Relaxed point defects in Na8Mg9Al6SiP16 (P1)

Each is one defect in a periodic cell, named by the atoms that it adds and removes. Nearby atoms may have rearranged, and its site needn't be the most stable one. Unless it was free, the lattice is the bulk crystal's, which may come from another functional.

One interstitial P atom (Al12Mg18Na16P33Si2, charge -3), relaxed in r2SCAN:
81
Lattice="-0.0129 8.2454 7.1145 0.0211 8.2706 -7.1305 -14.1429 -0.0075 0.0073" pbc="T T T"
P -9.967 7.108 -5.209
P -6.597 9.155 -5.165
P -2.805 7.148 -5.144
P -13.621 9.198 -5.14
Mg -11.221 9.184 -4.598
Mg -4.142 9.221 -4.572
Al -7.675 7.141 -4.49
Al -0.544 7.199 -4.456
Al -11.189 5.201 -4.447
Al -13.633 9.423 -2.753
Si -10.075 11.316 -2.763
Al -6.543 9.299 -2.735
Mg -13.55 13.277 -2.728
Mg -6.473 5.126 -2.624
Mg -2.993 7.221 -2.598
Mg -9.987 7.319 -2.582
Al -3.071 11.351 -2.601
Mg -6.511 13.394 -2.579
Mg -13.426 5.224 -2.547
Si -2.964 3.078 -2.129
P -10.985 5.115 -1.987
P -7.582 7.333 -2.014
P -0.476 7.391 -1.991
P -11.264 9.498 -1.978
P -7.874 11.245 -2.002
P -0.726 11.278 -2.036
P -11.065 13.185 -1.979
P -14.11 2.985 -1.94
P -7.781 3.009 -1.91
P -4.302 9.375 -1.941
P -4.088 13.409 -1.942
P -4.145 5.089 -1.834
P -1.494 3.005 -0.449
Na -8.737 5.247 -0.05
Na -8.83 0.934 -0.02
Na -5.32 3.175 0.05
Na -12.428 7.268 0.047
Na -5.259 7.304 0.047
Na -8.824 9.29 0.036
Na -1.786 9.338 -0.042
Na -5.413 11.351 -0.025
Na -8.861 13.378 0.03
Na -1.7 13.372 -0.042
Na -12.367 15.417 0.009
Na -5.279 15.401 0.048
Na -1.723 0.449 0.078
Na -12.256 3.096 0.076
Na -1.882 5.609 0.05
Na -12.606 11.35 0.097
P -3.038 11.37 1.31
P -13.611 5.285 1.85
P -9.85 7.213 1.829
P -6.44 5.312 1.947
P -6.536 13.489 1.885
P -2.944 7.253 2.04
P -13.676 9.192 2.025
P -6.536 9.253 2.025
P -10.184 11.425 1.998
P -13.502 13.489 1.976
P -10.064 3.053 2.059
Mg -0.825 3.143 2.125
P -3.313 3.239 2.159
Mg -7.627 3.124 2.498
Mg -11.211 5.229 2.509
Mg -11.203 9.203 2.534
Al -0.612 7.189 2.644
Al -7.628 7.258 2.65
Mg -7.737 11.4 2.561
Mg -4.025 13.206 2.608
Mg -4.02 9.574 2.669
Al -4.165 5.304 2.751
Mg -1.058 11.326 2.806
Al -13.42 9.183 4.44
Al -10.059 11.272 4.449
Mg -9.964 7.144 4.469
Al -6.547 9.336 4.472
Mg -2.995 7.353 4.596
P -0.467 7.249 5.108
P -7.582 7.298 5.119
P -11.143 9.245 5.177
P -4.374 9.39 5.341

One interstitial P atom (Al12Mg18Na16P33Si2, charge +2, atomic moments summing to 0.4 μB), loosely relaxed in r2SCAN:
81
Lattice="-0.0129 8.2454 7.1145 0.0211 8.2706 -7.1305 -14.1429 -0.0075 0.0073" pbc="T T T"
P -2.736 7.252 -5.286
P -9.968 7.136 -5.183
P -13.587 9.269 -5.153
P -6.571 9.26 -5.128
Al -7.665 7.206 -4.572
Mg -11.176 9.238 -4.581
Mg -4.136 9.198 -4.552
Al -0.502 7.27 -4.497
Al -11.203 5.229 -4.406
Mg -6.386 5.104 -2.689
Mg -2.874 7.21 -2.66
Al -6.526 9.3 -2.687
Al -13.564 9.402 -2.713
Al -2.967 11.212 -2.706
Si -10.043 11.327 -2.732
Mg -13.495 13.34 -2.656
Mg -13.581 5.141 -2.569
Mg -9.991 7.285 -2.563
P -7.516 7.254 -2.09
P -0.78 2.999 -1.991
P -7.756 3.094 -1.976
P -3.957 4.96 -2.025
P -11.133 5.081 -1.957
P -0.443 7.387 -2.029
P -11.229 9.499 -1.959
P -0.702 11.286 -1.951
P -11.04 13.211 -1.977
P -4.03 13.286 -1.99
P -4.23 9.332 -1.943
P -7.865 11.212 -1.869
Mg -6.603 13.303 -1.148
Na -8.86 5.194 -0.061
Na -5.227 7.226 -0.062
Na -1.714 1.032 0.016
Na -12.413 3.088 0.04
Na -5.287 3.096 -0.014
Na -1.705 5.155 -0.049
Na -12.405 7.217 -0.001
Na -1.715 9.242 -0.01
Na -8.939 9.317 0.021
Na -12.419 11.372 0.011
Na -1.601 13.504 -0.031
Na -12.374 15.523 0.004
Na -8.876 1.131 0.078
Na -5.121 15.826 0.09
Na -5.105 11.02 0.16
Na -9.285 13.334 0.171
P -6.524 13.558 1.58
P -13.576 5.228 1.841
P -9.893 7.229 1.837
P -2.805 7.093 1.896
P -13.465 13.544 1.925
P -3.072 3.104 1.976
P -13.635 9.163 1.97
P -6.554 9.324 1.963
P -2.967 11.27 2.039
P -10.208 11.448 2.024
P -9.966 3.077 2.095
P -6.323 5.401 2.091
Mg -4.081 13.47 2.411
Mg -0.636 3.161 2.523
Mg -11.183 5.184 2.52
Al -7.721 7.4 2.518
Mg -0.538 11.389 2.493
Mg -7.764 11.488 2.451
Al -3.902 5.152 2.555
Al -0.53 7.147 2.624
Mg -4.129 9.107 2.566
Mg -11.226 9.241 2.558
Mg -7.56 3.245 2.725
P -5.711 6.381 3.996
Si -2.969 11.318 4.334
Al -13.612 9.298 4.411
Al -6.477 9.505 4.399
Al -10.097 11.314 4.449
Mg -10.056 7.202 4.486
Mg -2.911 7.267 4.545
P -0.465 7.281 5.094
P -7.539 7.433 5.067
P -4.145 9.496 5.144
P -11.308 9.368 5.197

One interstitial P atom (Al12Mg18Na16P33Si2, charge -2, atomic moments summing to 0.4 μB), relaxed in r2SCAN:
81
Lattice="-0.0129 8.2454 7.1145 0.0211 8.2706 -7.1305 -14.1429 -0.0075 0.0073" pbc="T T T"
P -9.959 7.107 -5.203
P -6.594 9.161 -5.159
P -2.803 7.15 -5.142
P -13.623 9.202 -5.138
Mg -11.218 9.186 -4.604
Mg -4.143 9.216 -4.569
Al -7.669 7.146 -4.49
Al -0.541 7.201 -4.456
Al -11.176 5.201 -4.447
Si -10.074 11.318 -2.774
Al -6.544 9.305 -2.726
Al -13.62 9.42 -2.745
Mg -13.531 13.283 -2.716
Mg -6.491 5.117 -2.63
Mg -13.439 5.208 -2.563
Mg -2.964 7.243 -2.593
Mg -9.987 7.31 -2.578
Al -3.066 11.34 -2.624
Mg -6.513 13.396 -2.57
P -0.184 2.992 -2.072
P -11.011 5.102 -1.981
P -7.572 7.325 -2.01
P -0.463 7.384 -1.994
P -11.258 9.495 -1.982
P -7.877 11.247 -1.997
P -0.726 11.28 -2.031
P -11.052 13.192 -1.978
P -7.786 3.012 -1.913
Si -3.062 3.099 -1.945
P -4.295 9.376 -1.93
P -4.082 13.397 -1.943
P -4.139 5.089 -1.828
P -1.539 3.012 -0.373
Na -8.846 0.946 -0.007
Na -12.363 3.09 0.011
Na -8.749 5.244 -0.034
Na -1.815 5.645 0.044
Na -12.395 7.249 0.038
Na -8.837 9.292 0.027
Na -1.796 9.343 -0.037
Na -5.361 11.36 0.003
Na -8.865 13.375 0.033
Na -1.735 13.355 -0.038
Na -12.349 15.421 0.005
Na -5.285 15.399 0.05
Na -1.678 0.433 0.08
Na -5.41 3.153 0.097
Na -5.281 7.304 0.055
Na -12.524 11.354 0.054
P -3.009 11.352 1.467
P -13.607 5.275 1.849
P -9.841 7.217 1.842
P -13.48 13.501 1.948
P -6.525 13.493 1.885
P -10.075 3.054 2.045
P -6.437 5.306 1.954
P -2.941 7.228 2.035
P -13.645 9.169 1.985
P -6.541 9.256 2.012
P -10.18 11.426 1.999
P -3.303 3.227 2.138
Mg -0.81 3.146 2.226
Mg -7.645 3.125 2.514
Mg -11.204 5.23 2.509
Mg -11.192 9.203 2.532
Mg -7.74 11.407 2.545
Al -0.605 7.181 2.637
Mg -4.05 9.49 2.642
Mg -0.853 11.363 2.605
Mg -4.04 13.244 2.618
Al -4.163 5.286 2.744
Al -7.622 7.256 2.65
Al -13.451 9.198 4.409
Al -6.559 9.359 4.448
Al -10.068 11.274 4.448
Mg -9.968 7.165 4.481
Mg -2.964 7.326 4.591
P -7.566 7.323 5.123
P -0.457 7.251 5.098
P -11.191 9.273 5.185
P -4.342 9.406 5.306

One interstitial Mg atom (Al12Mg19Na16P32Si2, charge +1, atomic moments summing to 0.3 μB), loosely relaxed in r2SCAN:
81
Lattice="-0.0129 8.2454 7.1145 0.0211 8.2706 -7.1305 -14.1429 -0.0075 0.0073" pbc="T T T"
P -9.964 7.108 -5.198
P -2.765 7.267 -5.232
P -6.58 9.16 -5.154
P -13.636 9.273 -5.147
Mg -11.207 9.208 -4.607
Mg -4.136 9.255 -4.562
Al -11.169 5.199 -4.452
Al -7.681 7.146 -4.49
Al -0.527 7.254 -4.495
Si -10.05 11.323 -2.786
Al -6.562 9.319 -2.735
Al -13.577 9.406 -2.71
Mg -13.532 5.117 -2.636
Mg -6.394 5.121 -2.58
Mg -10.026 7.287 -2.577
Mg -2.922 7.266 -2.584
Al -3.009 11.325 -2.56
Mg -13.459 13.322 -2.625
Mg -6.524 13.387 -2.447
P -0.695 2.966 -1.995
P -11.112 5.065 -1.981
P -7.589 7.314 -2.04
P -0.434 7.37 -2.025
P -11.239 9.501 -1.984
P -7.856 11.244 -1.992
P -11 13.203 -1.964
P -7.761 3.016 -1.915
P -3.912 4.961 -1.931
P -4.268 9.415 -1.941
P -0.708 11.282 -1.942
P -4.047 13.335 -1.756
Na -1.263 5.245 -0.169
Na -5.618 7.707 -0.083
Na -8.907 0.97 0.016
Na -1.743 1.037 0.018
Na -5.604 2.637 -0.03
Na -12.391 3.07 0.034
Na -8.814 5.206 -0.05
Na -12.334 7.207 0.016
Na -8.925 9.33 0.031
Na -1.746 9.272 0.004
Na -12.357 11.378 0.01
Na -1.626 13.465 0.019
Na -12.333 15.491 -0.01
Na -5.332 15.476 0.049
Na -5.356 11.343 0.117
Na -8.892 13.372 0.06
Mg -4.13 5.201 0.455
P -13.559 5.219 1.895
P -9.814 7.212 1.857
P -13.461 13.534 1.902
P -6.516 13.506 1.884
P -10.031 3.056 2.034
P -3.187 3.267 2.029
P -6.295 5.3 1.971
P -2.919 6.998 1.971
P -13.642 9.118 1.968
P -6.569 9.286 1.994
P -2.966 11.289 2.012
P -10.175 11.421 2.015
Mg -7.614 3.14 2.524
Mg -0.711 3.178 2.539
Mg -11.145 5.216 2.533
Mg -4.132 9.157 2.535
Mg -0.533 11.36 2.486
Mg -4.082 13.474 2.49
Al -7.604 7.26 2.646
Mg -11.201 9.195 2.553
Mg -7.748 11.447 2.572
Al -0.57 7.118 2.652
Al -4.122 5.206 3.055
Si -2.928 11.244 4.345
Al -13.58 9.284 4.417
Al -6.504 9.381 4.412
Mg -9.979 7.205 4.502
Al -10.089 11.277 4.462
Mg -2.907 7.272 4.692
P -0.456 7.267 5.109
P -7.536 7.358 5.103
P -4.179 9.415 5.147
P -11.298 9.331 5.192

One interstitial Al atom (Al13Mg18Na16P32Si2, charge +3), loosely relaxed in r2SCAN:
81
Lattice="-0.0129 8.2454 7.1145 0.0211 8.2706 -7.1305 -14.1429 -0.0075 0.0073" pbc="T T T"
P -2.579 7.238 -5.293
P -9.899 7.113 -5.18
P -13.669 9.137 -5.206
P -6.536 9.157 -5.172
Mg -11.193 9.168 -4.628
Mg -4.122 9.223 -4.58
Al -7.606 7.145 -4.489
Al -11.146 5.251 -4.443
Al -0.522 7.271 -4.034
Si -10.037 11.325 -2.794
Mg -6.41 5.081 -2.651
Al -6.557 9.294 -2.735
Al -3.027 11.29 -2.687
Mg -9.953 7.281 -2.564
Mg -13.468 13.345 -2.612
Mg -6.532 13.388 -2.592
Al -13.55 9.39 -2.52
Mg -13.572 5.124 -2.385
Mg -2.939 7.243 -2.418
P -0.773 3.007 -1.99
P -3.93 4.957 -1.988
P -11.133 5.088 -1.999
P -7.52 7.276 -2.019
P -4.254 9.366 -1.951
P -11.232 9.479 -2.001
P -7.863 11.235 -2.006
P -0.69 11.266 -1.959
P -10.994 13.215 -1.982
P -4.069 13.314 -1.983
P -7.779 3.037 -1.942
P -0.456 7.388 -1.743
Na -11.762 15.341 -0.16
Na -2.003 12.998 -0.068
Na -8.788 1.003 -0.012
Na -2.139 1.489 -0.016
Na -5.381 3.145 0.002
Na -8.737 5.211 -0.029
Na -5.392 7.259 0.017
Na -8.822 9.29 0.02
Na -5.421 11.335 0.04
Na -12.285 11.385 -0.016
Na -8.799 13.374 0.013
Na -5.413 15.461 -0.035
Na -12.304 3.094 0.053
Na -1.865 5.075 0.094
Na -12.214 7.2 0.077
Na -1.849 9.318 0.08
Al -0.497 15.548 0.583
P -9.829 7.237 1.844
P -6.485 13.499 1.838
P -13.586 5.207 1.897
P -6.4 5.276 1.921
P -13.536 13.69 1.919
P -10.07 3.043 2.04
P -3.123 3.181 2.022
P -2.909 7.093 1.979
P -6.568 9.271 1.956
P -2.972 11.302 2.026
P -10.216 11.458 2.003
P -13.657 9.127 2.072
Al -0.623 7.116 2.4
Mg -7.627 3.108 2.488
Mg -0.687 3.128 2.546
Mg -11.14 5.232 2.527
Mg -4.166 9.188 2.534
Mg -7.758 11.438 2.526
Mg -0.55 11.4 2.517
Mg -4.081 13.48 2.502
Al -7.592 7.247 2.616
Mg -11.19 9.218 2.563
Al -4.155 5.186 2.696
Si -2.987 11.314 4.325
Mg -9.934 7.234 4.441
Al -6.541 9.413 4.394
Al -10.086 11.3 4.448
Al -13.582 9.301 4.501
Mg -2.92 7.259 4.612
P -7.52 7.373 5.086
P -4.177 9.497 5.129
P -11.301 9.361 5.213
P -0.444 7.295 5.381

One interstitial Si atom (Al12Mg18Na16P32Si3, charge +4), relaxed in r2SCAN:
81
Lattice="-0.0129 8.2454 7.1145 0.0211 8.2706 -7.1305 -14.1429 -0.0075 0.0073" pbc="T T T"
P -2.51 7.238 -5.309
P -13.676 9.079 -5.268
P -9.889 7.119 -5.194
P -6.529 9.157 -5.184
Mg -11.191 9.155 -4.631
Mg -4.123 9.226 -4.584
Al -11.12 5.265 -4.455
Al -7.594 7.146 -4.5
Al -0.518 7.302 -3.949
Si -10.046 11.342 -2.798
Mg -6.417 5.083 -2.663
Al -6.561 9.299 -2.747
Al -3.037 11.294 -2.697
Mg -9.937 7.276 -2.577
Mg -13.483 13.377 -2.615
Mg -6.536 13.387 -2.605
Al -13.536 9.404 -2.369
Mg -13.583 5.121 -2.301
Mg -2.953 7.238 -2.308
P -7.783 3.04 -1.953
P -0.774 3.001 -1.991
P -3.934 4.951 -2.006
P -11.142 5.093 -2.021
P -7.515 7.282 -2.03
P -4.251 9.365 -1.963
P -11.221 9.47 -2.002
P -7.874 11.234 -2.017
P -0.691 11.281 -1.972
P -11.01 13.229 -1.986
P -4.064 13.321 -2
P -0.46 7.398 -1.669
Na -11.779 15.356 -0.162
Na -2 13.038 -0.079
Na -5.43 15.462 -0.072
Na -8.787 0.999 -0.018
Na -2.127 1.439 -0.029
Na -12.27 3.086 0.047
Na -5.401 3.136 -0.011
Na -8.723 5.222 -0.045
Na -5.431 7.276 0.026
Na -8.809 9.292 0.016
Na -5.433 11.343 0.028
Na -12.244 11.424 -0.019
Na -8.791 13.382 -0.008
Na -1.924 4.982 0.084
Na -12.128 7.197 0.059
Na -1.896 9.384 0.078
Si -0.479 15.544 0.704
P -9.828 7.24 1.84
P -6.473 13.504 1.824
P -13.582 5.182 1.88
P -6.405 5.274 1.91
P -6.57 9.275 1.948
P -13.56 13.749 1.922
P -10.083 3.035 2.041
P -3.12 3.168 2.012
P -2.921 7.086 1.957
P -2.968 11.305 2.016
P -10.228 11.459 1.999
P -13.668 9.109 2.121
Al -0.636 7.099 2.151
Mg -7.633 3.108 2.474
Mg -0.69 3.103 2.534
Mg -11.131 5.236 2.523
Mg -4.172 9.193 2.524
Mg -7.758 11.444 2.514
Mg -0.558 11.4 2.524
Mg -4.076 13.473 2.496
Al -7.591 7.249 2.612
Mg -11.189 9.213 2.568
Al -4.166 5.171 2.68
Si -2.987 11.305 4.316
Mg -9.931 7.236 4.443
Al -6.547 9.411 4.384
Al -10.088 11.297 4.442
Mg -2.891 7.254 4.598
Al -13.589 9.277 4.557
P -7.52 7.37 5.077
P -4.17 9.489 5.115
P -11.302 9.359 5.22
P -0.449 7.283 5.597

P in place of one Na atom (Al12Mg18Na15P33Si2, charge +2), relaxed in r2SCAN:
80
Lattice="-0.0129 8.2454 7.1145 0.0211 8.2706 -7.1305 -14.1429 -0.0075 0.0073" pbc="T T T"
P -2.728 7.253 -5.254
P -9.933 7.099 -5.172
P -6.539 9.2 -5.181
P -13.59 9.249 -5.134
Mg -11.167 9.177 -4.587
Mg -4.1 9.213 -4.616
Al -7.629 7.152 -4.506
Mg -0.6 11.313 -4.453
Al -11.179 5.215 -4.388
Al -0.509 7.257 -4.447
Si -10.068 11.319 -2.802
Mg -6.402 5.082 -2.663
Al -6.544 9.335 -2.748
Al -13.522 9.37 -2.673
Al -10.066 3.064 -2.64
Mg -2.874 7.219 -2.586
Al -2.96 11.388 -2.574
Mg -13.604 5.148 -2.467
Mg -9.96 7.271 -2.546
Mg -13.537 13.349 -2.539
Mg -6.602 13.399 -2.535
P -3.945 4.948 -1.953
P -7.499 7.304 -2.04
P -0.438 7.413 -1.978
P -11.21 9.499 -1.963
P -4.218 9.454 -2.024
P -7.89 11.251 -2.008
P -11.065 13.22 -2.045
P -7.753 3.022 -1.938
P -0.776 2.989 -1.939
P -11.124 5.079 -1.927
P -0.675 11.283 -1.899
P -4.105 13.354 -1.934
Na -5.357 3.144 -0.057
Na -8.779 5.22 -0.056
Na -5.351 7.187 -0.055
Na -8.852 0.985 -0.005
Na -1.718 1.018 0.021
Na -12.407 3.036 0.023
Na -12.357 7.281 -0.021
Na -8.858 9.302 0.009
Na -1.715 9.267 -0.002
Na -12.325 11.416 0.04
Na -8.897 13.381 0.049
Na -12.297 15.478 0.039
Na -5.362 15.482 0.016
Na -5.389 11.355 0.053
Na -1.666 13.451 0.085
P -1.832 5.112 0.904
P -13.838 5.248 1.827
P -9.885 7.238 1.843
P -6.512 13.497 1.822
P -3.035 3.377 1.95
P -6.437 5.285 1.941
P -2.818 6.949 1.907
P -6.564 9.228 1.939
P -10.09 3.057 2.015
P -13.64 9.166 1.999
P -2.949 11.311 2.041
P -10.18 11.451 2.028
P -13.458 13.546 1.975
Mg -7.66 3.12 2.488
Mg -11.158 5.216 2.494
Mg -4.158 9.215 2.487
Mg -7.742 11.424 2.531
Mg -0.527 11.405 2.549
Mg -4.103 13.488 2.516
Al -7.651 7.246 2.639
Mg -11.198 9.245 2.57
Al -4.272 5.226 2.816
Al -0.553 7.261 2.775
Al -6.526 9.39 4.394
Si -2.963 11.326 4.365
Mg -10.016 7.238 4.494
Al -13.589 9.343 4.46
Mg -2.909 7.235 4.695
P -7.568 7.382 5.098
P -4.15 9.442 5.076
P -0.457 7.307 5.158
P -11.319 9.368 5.211

P in place of one Na atom (Al12Mg18Na15P33Si2, charge -2), relaxed in r2SCAN:
80
Lattice="-0.0129 8.2454 7.1145 0.0211 8.2706 -7.1305 -14.1429 -0.0075 0.0073" pbc="T T T"
P -9.965 7.095 -5.165
P -13.583 9.327 -5.188
P -2.705 7.257 -5.148
P -6.552 9.137 -5.141
Mg -11.168 9.231 -4.608
Al -7.667 7.145 -4.472
Mg -4.116 9.197 -4.472
Al -11.206 5.196 -4.395
Al -0.468 7.323 -4.441
Si -9.963 11.346 -2.774
Al -6.519 9.31 -2.693
Al -13.53 9.5 -2.747
Mg -6.455 5.067 -2.633
Al -3.082 11.424 -2.575
Mg -13.433 13.315 -2.626
Mg -6.195 13.401 -2.625
Mg -2.859 7.242 -2.45
Mg -10.02 7.277 -2.542
Mg -13.676 5.148 -2.447
P -4.022 4.677 -2.183
P -0.764 2.912 -1.975
P -7.56 7.285 -2.008
P -0.324 7.495 -2.038
P -11.176 9.538 -1.993
P -7.779 11.274 -2.002
P -7.776 2.988 -1.897
P -11.148 5.058 -1.94
P -4.271 9.409 -1.897
P -0.686 11.308 -1.939
P -10.953 13.208 -1.941
P -3.998 13.27 -1.482
P -3.163 5.721 -0.5
Na -5.382 7.446 -0.061
Na -8.823 0.966 0.027
Na -5.268 2.992 -0.045
Na -8.747 5.2 0.01
Na -1.782 9.119 0.037
Na -8.85 9.312 0.018
Na -12.382 11.374 0.016
Na -8.771 13.397 0.001
Na -1.595 13.471 0.04
Na -5.254 15.439 0.044
Na -12.365 15.487 0.02
Na -1.812 1.037 0.077
Na -12.463 3.11 0.069
Na -12.425 7.199 0.056
Na -5.326 11.314 0.103
Al -3.936 5.249 1.625
P -13.522 5.24 1.902
P -6.341 5.291 1.899
P -9.805 7.232 1.887
P -6.533 13.492 1.891
P -9.979 3.073 2.041
P -13.579 9.135 2.001
P -6.551 9.255 2.006
P -2.948 11.217 2.023
P -10.172 11.441 2.041
P -13.474 13.537 1.989
P -3.163 3.135 2.149
P -2.772 7.183 2.137
Mg -4.039 13.449 2.399
Mg -7.544 3.14 2.511
Mg -0.731 3.241 2.495
Mg -0.524 11.345 2.533
Mg -11.135 5.221 2.554
Al -7.571 7.213 2.641
Mg -4.137 9.125 2.595
Mg -11.174 9.213 2.587
Mg -7.743 11.407 2.575
Al -0.518 7.122 2.688
Si -2.931 11.088 4.317
Al -13.599 9.248 4.443
Mg -9.941 7.216 4.524
Al -6.495 9.353 4.457
Al -10.09 11.283 4.493
Mg -2.949 7.029 4.637
P -7.485 7.305 5.102
P -0.421 7.244 5.167
P -11.3 9.344 5.231
P -4.16 9.326 5.198

P in place of one Na atom (Al12Mg18Na15P33Si2, charge -4), relaxed in r2SCAN:
80
Lattice="-0.0129 8.2454 7.1145 0.0211 8.2706 -7.1305 -14.1429 -0.0075 0.0073" pbc="T T T"
P -9.974 7.175 -5.243
P -2.705 7.212 -5.173
P -6.481 9.186 -5.186
P -13.691 9.052 -4.844
Mg -11.287 9.295 -4.69
Al -7.683 7.211 -4.551
Mg -4.011 9.264 -4.573
Al -11.175 5.216 -4.411
Al -0.467 7.041 -4.24
Mg -6.518 5.128 -2.689
Al -6.45 9.322 -2.736
Si -9.996 11.313 -2.75
Al -2.815 11.328 -2.668
Mg -2.878 7.218 -2.563
Mg -9.99 7.354 -2.637
Mg -13.542 13.329 -2.625
Mg -6.406 13.38 -2.602
Al -13.62 9.318 -2.539
P -7.544 7.356 -2.075
P -7.742 3.004 -1.972
P -1.229 3.02 -1.972
P -4.132 5.031 -2.003
P -10.945 5.132 -2.037
P -7.763 11.248 -1.978
P -11.002 13.176 -1.987
P -3.967 13.344 -1.994
Mg -13.429 4.71 -1.898
P -4.178 9.406 -1.948
P -11.181 9.496 -1.934
P -0.435 7.191 -1.811
P -0.64 11.255 -1.762
P -13.072 2.725 -0.261
Na -8.809 5.148 -0.065
Na -5.276 7.224 -0.06
Na -8.939 1.006 -0.041
Na -5.212 3.152 -0.014
Na -1.796 5.189 0.015
Na -8.9 9.293 0.005
Na -5.328 11.363 -0.021
Na -8.938 13.384 0.024
Na -1.603 13.465 0.046
Na -5.294 15.492 -0.034
Na -1.604 1.003 0.089
Na -12.364 7.284 0.093
Na -1.671 9.254 0.108
Na -12.458 11.356 0.119
Na -12.416 15.623 0.072
Mg -0.292 3.142 1.809
P -9.804 7.144 1.771
P -6.591 13.528 1.79
P -6.307 5.256 1.906
P -6.598 9.227 1.908
P -3.125 11.364 1.892
P -2.931 3.203 2.04
P -13.61 5.463 1.993
P -2.843 7.159 1.989
P -10.176 11.43 1.992
P -13.454 13.441 2.024
P -9.977 3.05 2.101
P -13.633 9.291 2.084
Mg -11.217 5.155 2.447
Mg -7.57 3.12 2.515
Mg -4.18 9.2 2.485
Mg -7.763 11.407 2.507
Mg -4.182 13.539 2.485
Al -7.598 7.189 2.57
Mg -11.203 9.166 2.575
Al -4.007 5.208 2.686
Mg -0.681 11.401 2.684
Al -0.515 7.35 2.809
Si -3.236 11.371 4.222
Mg -9.937 7.107 4.399
Al -6.564 9.347 4.37
Al -10.077 11.248 4.466
Mg -2.894 7.345 4.602
P -7.511 7.291 5.049
Al -13.516 9.568 5.029
P -11.081 9.195 5.074
P -4.31 9.483 5.087
P -0.461 7.364 5.24

P in place of one Na atom (Al12Mg18Na15P33Si2, charge +1, atomic moments summing to 0.5 μB), relaxed in r2SCAN:
80
Lattice="-0.0129 8.2454 7.1145 0.0211 8.2706 -7.1305 -14.1429 -0.0075 0.0073" pbc="T T T"
P -9.966 7.102 -5.175
P -2.752 7.228 -5.236
P -13.617 9.321 -5.176
P -6.584 9.145 -5.129
Mg -11.194 9.203 -4.61
Al -7.672 7.126 -4.48
Al -0.519 7.305 -4.498
Mg -4.162 9.153 -4.507
Al -11.2 5.215 -4.402
Si -10.064 11.329 -2.806
Al -6.564 9.281 -2.689
Al -13.551 9.465 -2.737
Al -10.06 3.067 -2.64
Mg -6.406 5.064 -2.644
Mg -2.864 7.179 -2.561
Mg -10.006 7.277 -2.552
Al -3.048 11.246 -2.623
Mg -13.619 5.178 -2.502
Mg -13.552 13.351 -2.526
Mg -6.546 13.391 -2.548
P -11.064 13.235 -2.055
P -0.77 3.01 -1.955
P -7.559 7.259 -2.01
P -0.408 7.467 -2.038
P -11.23 9.518 -1.988
P -7.89 11.246 -1.997
P -7.749 3.003 -1.928
P -3.949 4.917 -1.949
P -11.144 5.073 -1.934
P -4.273 9.324 -1.867
P -0.723 11.302 -1.94
P -4.084 13.297 -1.941
Na -5.334 7.158 -0.052
Na -8.831 0.982 0.01
Na -12.409 3.055 0.022
Na -5.285 3.11 0.008
Na -8.762 5.215 -0.046
Na -12.359 7.311 -0.026
Na -8.846 9.293 0.012
Na -1.706 9.27 -0.029
Na -12.346 11.418 0.018
Na -8.891 13.382 0.043
Na -12.322 15.51 0.03
Na -5.345 15.467 0.042
Na -1.844 1.114 0.073
Na -5.366 11.341 0.063
Na -1.723 13.41 0.073
P -1.445 5.648 0.645
P -9.852 7.258 1.85
P -6.527 13.484 1.842
P -13.726 5.325 1.868
P -6.409 5.276 1.946
P -2.782 6.938 1.933
P -13.471 13.566 1.95
P -10.068 3.074 2.011
P -13.632 9.192 1.999
P -6.541 9.222 1.952
P -2.952 11.303 2.039
P -10.18 11.456 2.027
P -3.185 3.105 2.077
Mg -7.632 3.108 2.503
Mg -0.766 3.156 2.549
Mg -11.141 5.248 2.477
Mg -4.11 9.171 2.456
Mg -7.738 11.404 2.538
Mg -0.535 11.423 2.542
Mg -4.109 13.468 2.536
Al -7.619 7.234 2.639
Mg -11.193 9.248 2.574
Al -4.185 5.089 2.754
Al -0.535 7.298 2.816
Al -6.509 9.374 4.395
Si -2.965 11.304 4.36
Mg -9.996 7.246 4.495
Al -13.589 9.365 4.47
Mg -2.909 7.185 4.709
P -7.551 7.363 5.106
P -4.143 9.411 5.065
P -0.455 7.33 5.189
P -11.311 9.376 5.213
